Relaxed crystal structures

MnCoP (Pnma), relaxed in PBE:
{"group": "Pnma", "cell": {"a": 5.88, "b": 3.449, "c": 6.67}, "sites": [["Mn", "4c", 0.0278, 0.25, 0.1673], ["Co", "4c", 0.1421, 0.25, 0.5654], ["P", "4c", 0.266, 0.25, 0.874]]}
